Relaxed structures: P3121 BiPO4(10-10) on P-4m2 CdZnTe2(100) [zincblende (110)]

2 cells of BiPO4(10-10) on 3 of CdZnTe2(100), with [0001] along [001]; the film is strained by −1.0% and −4.4% in the plane and +1.7% along its normal. The learned potential PET-MAD placed the film on the substrate, for up to three pairs of terminations. DFT then relaxed up to 6 Å on each side of the interface, with the rest of the substrate held and the rest of the film rigid, and the same atoms of each slab alone.

The interface (18 Bi, 15 Cd, 72 O, 18 P, 30 Te and 15 Zn atoms), relaxed in r2SCAN+rVV10:
168
Lattice="0 6.3806 0 -13.2915 0 0 0 0 53.76" pbc="T T F"
Te -8.863 1.645 6.727
Te -4.432 1.645 6.727
Te -0.002 1.645 6.727
Zn -11.079 2.778 7.516
Zn -6.649 2.778 7.516
Zn -2.219 2.778 7.516
Cd -13.29 0.088 9.071
Cd -8.86 0.088 9.071
Cd -4.429 0.088 9.071
Te -11.077 4.718 9.24
Te -6.646 4.718 9.24
Te -2.216 4.718 9.24
Te -8.861 1.727 11.395
Te -4.431 1.727 11.395
Te 0 1.727 11.395
Zn -11.076 3.19 11.395
Zn -6.646 3.19 11.395
Zn -2.215 3.19 11.395
Cd -8.861 0 13.61
Cd -4.431 0 13.61
Cd 0 0 13.61
Te -11.076 4.653 13.61
Te -6.646 4.653 13.61
Te -2.215 4.653 13.61
Te -8.861 1.727 15.826
Te -4.431 1.727 15.826
Te 0 1.727 15.826
Zn -11.076 3.19 15.826
Zn -6.646 3.19 15.826
Zn -2.215 3.19 15.826
Cd -8.861 0 18.041
Cd -4.431 0 18.041
Cd 0 0 18.041
Te -11.076 4.653 18.041
Te -6.646 4.653 18.041
Te -2.215 4.653 18.041
Te -8.861 1.727 20.256
Te -4.431 1.727 20.256
Te 0 1.727 20.256
Zn -11.076 3.19 20.256
Zn -6.646 3.19 20.256
Zn -2.215 3.19 20.256
Te -11.096 4.685 22.43
Te -2.253 4.652 22.436
Cd -0.035 0.004 22.508
Cd -4.457 0.071 22.53
Te -6.635 4.686 22.454
Cd -8.852 6.373 22.453
Zn -2.213 3.006 24.546
Te -8.839 1.8 24.592
Zn -11.085 3.153 24.565
Te -13.253 1.663 24.805
Te -4.55 1.808 24.758
Zn -6.732 3.431 24.78
Te -2.108 4.917 26.316
Cd -8.984 0.082 26.736
Cd -4.657 6.212 26.722
Te -11.125 4.573 26.782
Te -6.86 4.628 27.108
Cd -13.095 0.146 27.219
O -2.505 2.06 27.992
O -9.885 1.667 28.242
O -3.913 0.125 28.868
Bi -2.408 4.03 29.038
O -1.402 0.007 29.061
O -11.85 0.268 29.142
P -2.669 0.962 29.066
P -10.534 0.968 29.448
Bi -10.084 3.908 29.626
O -0.358 3.403 29.797
O -9.465 6.324 30.001
O -7.919 2.812 30.32
O -2.562 1.674 30.433
O -10.819 2.048 30.521
O -6.255 4.802 30.55
O -11.794 4.619 31.046
Bi -7.548 0.408 31.198
Bi -0.58 0.772 31.235
P -7.14 3.78 31.243
P -13.172 3.985 31.159
O -0.96 4.986 31.646
O -8.221 4.707 31.948
O -13.195 2.853 32.222
O -6.431 2.884 32.268
O -9.13 0.708 32.684
O -2.297 0.607 32.761
O -4.031 2.38 33.509
O -12.992 0.512 33.567
O -6.417 0.477 33.55
O -10.697 2.461 33.582
P -2.808 1.535 33.87
P -9.492 1.571 33.897
Bi -9.402 4.769 34.123
Bi -2.756 4.769 34.123
O -8.409 2.583 34.299
O -1.763 2.583 34.299
O -11.751 4.835 34.294
O -5.106 4.835 34.294
Bi -12.715 2.659 34.462
Bi -6.07 2.659 34.462
P -12.814 5.866 34.7
P -6.168 5.866 34.7
O -9.735 0.557 35.022
O -3.089 0.557 35.022
O -7.39 4.996 35
O -0.744 4.996 35
O -12.433 0.321 35.921
O -5.787 0.321 35.921
O -9.683 4.538 36.381
O -3.038 4.538 36.381
O -11.409 2.671 36.62
O -4.764 2.671 36.62
Bi -10.743 0.51 37.36
Bi -4.098 0.51 37.36
P -10.533 3.705 37.355
P -3.887 3.705 37.355
O -11.394 4.741 38.105
O -4.748 4.741 38.105
O -9.687 2.88 38.331
O -3.041 2.88 38.331
O -12.448 0.714 38.793
O -5.802 0.714 38.793
O -9.695 0.499 39.686
O -3.05 0.499 39.686
O -7.368 2.447 39.708
O -0.723 2.447 39.708
P -12.807 1.564 40.011
P -6.161 1.564 40.011
Bi -12.725 4.769 40.244
Bi -6.079 4.769 40.244
O -11.732 2.583 40.42
O -5.086 2.583 40.42
O -8.428 4.835 40.415
O -1.783 4.835 40.415
Bi -9.393 2.659 40.582
Bi -2.747 2.659 40.582
P -9.491 5.866 40.821
P -2.845 5.866 40.821
O -13.036 0.558 41.148
O -6.391 0.558 41.148
O -10.72 5.005 41.128
O -4.075 5.005 41.128
O -9.105 0.289 42.071
O -2.459 0.289 42.071
O -13.11 4.545 42.487
O -6.464 4.545 42.487
O -8.144 2.639 42.743
O -1.498 2.639 42.743
Bi -7.285 0.637 43.439
Bi -0.639 0.637 43.439
P -7.111 3.563 43.463
P -0.466 3.563 43.463
O -12.819 2.585 44.134
O -6.173 2.585 44.134
O -7.86 4.507 44.469
O -1.214 4.507 44.469
O -8.549 0.709 45.196
O -1.903 0.709 45.196
O -10.273 2.585 45.351
O -3.627 2.585 45.351
Bi -9.325 4.368 46.059
Bi -2.679 4.368 46.059
P -9.404 1.552 46.194
P -2.758 1.552 46.194
O -8.48 2.607 46.957
O -1.835 2.607 46.957
O -10.135 0.582 47.055
O -3.489 0.582 47.055

The strained slab of P3121 BiPO4(10-10) alone (18 Bi, 72 O and 18 P atoms), relaxed in r2SCAN+rVV10:
108
Lattice="0 6.3806 0 -13.2915 0 0 0 0 32" pbc="T T F"
O -10.284 1.839 6.681
O -3.258 2.378 6.777
O -11.949 0.124 7.691
Bi -2.324 4.117 7.669
P -10.659 0.894 7.865
Bi -10.137 3.668 7.946
P -3.503 1.605 8.132
O -0.287 3.23 8.121
O -2.402 0.486 8.203
O -9.44 6.351 8.19
O -4.872 1.111 8.379
O -8.122 2.898 8.597
O -6.332 4.762 8.735
O -10.852 1.951 9.029
O -3.002 2.776 9.143
Bi -7.496 0.415 9.428
Bi -0.555 0.749 9.457
P -7.214 3.8 9.508
P -13.135 3.9 9.472
O -11.76 4.494 9.487
O -0.977 4.958 9.702
O -8.201 4.758 10.265
O -6.527 2.837 10.476
O -0.042 2.842 10.57
O -2.377 0.633 10.971
O -9.134 0.687 10.95
O -13.057 0.463 11.819
O -6.441 0.452 11.817
O -4.091 2.37 11.823
O -10.746 2.42 11.857
P -2.861 1.514 12.133
P -9.53 1.533 12.154
Bi -9.448 4.739 12.39
Bi -2.803 4.739 12.39
O -8.455 2.552 12.566
O -1.81 2.552 12.566
O -11.797 4.805 12.562
O -5.152 4.805 12.562
Bi -12.762 2.628 12.729
Bi -6.116 2.628 12.729
P -12.86 5.835 12.968
P -6.214 5.835 12.968
O -9.781 0.526 13.29
O -3.135 0.526 13.29
O -7.436 4.965 13.268
O -0.791 4.965 13.268
O -12.479 0.29 14.188
O -5.833 0.29 14.188
O -9.73 4.507 14.648
O -3.084 4.507 14.648
O -11.456 2.64 14.887
O -4.81 2.64 14.887
Bi -10.79 0.479 15.627
Bi -4.144 0.479 15.627
P -10.579 3.675 15.623
P -3.934 3.675 15.623
O -11.44 4.71 16.372
O -4.795 4.71 16.372
O -9.733 2.849 16.599
O -3.087 2.849 16.599
O -12.494 0.683 17.061
O -5.848 0.683 17.061
O -9.742 0.468 17.953
O -3.096 0.468 17.953
O -7.414 2.416 17.976
O -0.769 2.416 17.976
P -12.853 1.533 18.279
P -6.207 1.533 18.279
Bi -12.771 4.739 18.511
Bi -6.125 4.739 18.511
O -11.778 2.552 18.687
O -5.133 2.552 18.687
O -8.475 4.805 18.682
O -1.829 4.805 18.682
Bi -9.439 2.628 18.85
Bi -2.793 2.628 18.85
P -9.537 5.835 19.089
P -2.891 5.835 19.089
O -13.082 0.528 19.416
O -6.437 0.528 19.416
O -10.767 4.975 19.396
O -4.121 4.975 19.396
O -9.151 0.259 20.339
O -2.505 0.259 20.339
O -13.156 4.514 20.755
O -6.511 4.514 20.755
O -8.19 2.608 21.01
O -1.545 2.608 21.01
Bi -7.331 0.606 21.706
Bi -0.686 0.606 21.706
P -7.158 3.532 21.73
P -0.512 3.532 21.73
O -12.866 2.554 22.402
O -6.22 2.554 22.402
O -7.906 4.476 22.737
O -1.26 4.476 22.737
O -8.595 0.678 23.464
O -1.949 0.678 23.464
O -10.319 2.554 23.618
O -3.674 2.554 23.618
Bi -9.371 4.337 24.326
Bi -2.725 4.337 24.326
P -9.45 1.521 24.461
P -2.804 1.521 24.461
O -8.527 2.576 25.225
O -1.881 2.576 25.225
O -10.181 0.552 25.323
O -3.535 0.552 25.323

The interface (18 Bi, 15 Cd, 72 O, 18 P, 30 Te and 15 Zn atoms), relaxed in r2SCAN+rVV10:
168
Lattice="0 6.3806 0 -13.2915 0 0 0 0 53.76" pbc="T T F"
Te -11.08 4.465 6.629
Te -6.65 4.465 6.629
Te -2.219 4.465 6.629
Cd -8.865 5.92 7.348
Cd -4.434 5.92 7.348
Cd -0.004 5.92 7.348
Zn -11.079 3.23 8.935
Zn -6.648 3.23 8.935
Zn -2.218 3.23 8.935
Te -8.864 1.747 8.994
Te -4.434 1.747 8.994
Te -0.003 1.747 8.994
Cd -8.861 0 11.198
Cd -4.431 0 11.198
Cd 0 0 11.198
Te -11.076 4.653 11.198
Te -6.646 4.653 11.198
Te -2.215 4.653 11.198
Te -8.861 1.727 13.413
Te -4.431 1.727 13.413
Te 0 1.727 13.413
Zn -11.076 3.19 13.413
Zn -6.646 3.19 13.413
Zn -2.215 3.19 13.413
Cd -8.861 0 15.628
Cd -4.431 0 15.628
Cd 0 0 15.628
Te -11.076 4.653 15.628
Te -6.646 4.653 15.628
Te -2.215 4.653 15.628
Te -8.861 1.727 17.844
Te -4.431 1.727 17.844
Te 0 1.727 17.844
Zn -11.076 3.19 17.844
Zn -6.646 3.19 17.844
Zn -2.215 3.19 17.844
Cd -8.861 0 20.059
Cd -4.431 0 20.059
Cd 0 0 20.059
Te -11.076 4.653 20.059
Te -6.646 4.653 20.059
Te -2.215 4.653 20.059
Zn -2.248 3.14 22.231
Zn -6.643 3.175 22.242
Te -8.867 1.7 22.302
Te -4.447 1.691 22.294
Zn -11.066 3.162 22.253
Te -13.29 1.687 22.359
Te -6.623 4.771 24.338
Te -2.351 4.668 24.385
Te -11.021 4.597 24.51
Cd -0.045 6.151 24.468
Cd -8.826 0.073 24.627
Cd -4.471 0.194 24.713
Zn -11.002 2.717 26.32
Zn -6.649 3.338 26.498
Zn -2.079 3.277 26.581
Te -0.008 1.49 26.795
Te -8.756 1.645 26.919
Te -4.396 1.91 26.896
O -1.031 4.574 27.685
O -6.757 4.643 27.948
P -0.934 4.304 29.175
Bi -6.49 1.011 29.404
P -6.731 4.197 29.423
O -2.024 3.283 29.585
O -12.854 3.667 29.595
O -7.644 3.016 29.724
O -5.278 3.639 29.705
Bi -0.462 1.219 29.759
O -4.268 0.209 29.966
O -1.212 5.575 30.008
O -11.745 0.19 30.123
O -7.068 5.435 30.275
O -9.985 2.002 30.698
Bi -3.708 4.151 31.052
P -10.971 0.98 31.216
P -4.283 0.904 31.336
Bi -11.221 3.968 31.295
O -3.307 2.064 31.469
O -5.747 1.357 31.557
O -12.073 1.893 31.901
O -10.422 6.316 32.195
O -3.809 6.252 32.36
O -6.18 4.079 32.721
O -12.977 4.198 32.656
O -7.924 5.83 33.545
O -1.265 5.91 33.538
O -10.299 3.933 33.553
O -3.549 3.968 33.584
P -6.662 4.97 33.847
P -0.067 5.027 33.898
Bi -13.273 1.848 34.138
Bi -6.627 1.848 34.138
O -8.976 1.914 34.309
O -2.33 1.914 34.309
O -12.28 6.042 34.314
O -5.634 6.042 34.314
Bi -9.94 6.118 34.477
Bi -3.294 6.118 34.477
P -10.038 2.944 34.716
P -3.393 2.944 34.716
O -11.261 2.074 35.015
O -4.615 2.074 35.015
O -6.96 4.016 35.038
O -0.314 4.016 35.038
O -9.658 3.78 35.936
O -3.012 3.78 35.936
O -6.908 1.616 36.396
O -0.262 1.616 36.396
O -8.634 6.129 36.635
O -1.989 6.129 36.635
P -7.758 0.784 37.371
P -1.112 0.784 37.371
Bi -7.968 3.969 37.375
Bi -1.322 3.969 37.375
O -8.619 1.819 38.12
O -1.973 1.819 38.12
O -6.911 6.339 38.347
O -0.266 6.339 38.347
O -9.673 4.173 38.809
O -3.027 4.173 38.809
O -6.92 3.958 39.701
O -0.275 3.958 39.701
O -11.239 5.906 39.724
O -4.593 5.906 39.724
P -10.032 5.023 40.026
P -3.386 5.023 40.026
Bi -9.95 1.848 40.259
Bi -3.304 1.848 40.259
O -12.299 1.914 40.43
O -5.653 1.914 40.43
O -8.957 6.042 40.435
O -2.311 6.042 40.435
Bi -13.263 6.118 40.598
Bi -6.617 6.118 40.598
P -6.716 2.944 40.836
P -0.07 2.944 40.836
O -7.945 2.084 41.144
O -1.299 2.084 41.144
O -10.261 4.017 41.164
O -3.615 4.017 41.164
O -12.975 3.748 42.086
O -6.33 3.748 42.086
O -10.335 1.623 42.503
O -3.689 1.623 42.503
O -12.014 6.098 42.758
O -5.369 6.098 42.758
P -10.982 0.641 43.478
P -4.336 0.641 43.478
Bi -11.156 4.096 43.454
Bi -4.51 4.096 43.454
O -10.044 6.044 44.15
O -3.398 6.044 44.15
O -11.73 1.585 44.485
O -5.085 1.585 44.485
O -12.419 4.168 45.212
O -5.774 4.168 45.212
O -7.498 6.044 45.366
O -0.852 6.044 45.366
Bi -13.195 1.446 46.074
Bi -6.549 1.446 46.074
P -13.274 5.011 46.209
P -6.629 5.011 46.209
O -12.351 6.066 46.972
O -5.705 6.066 46.972
O -7.36 4.041 47.071
O -0.714 4.041 47.071
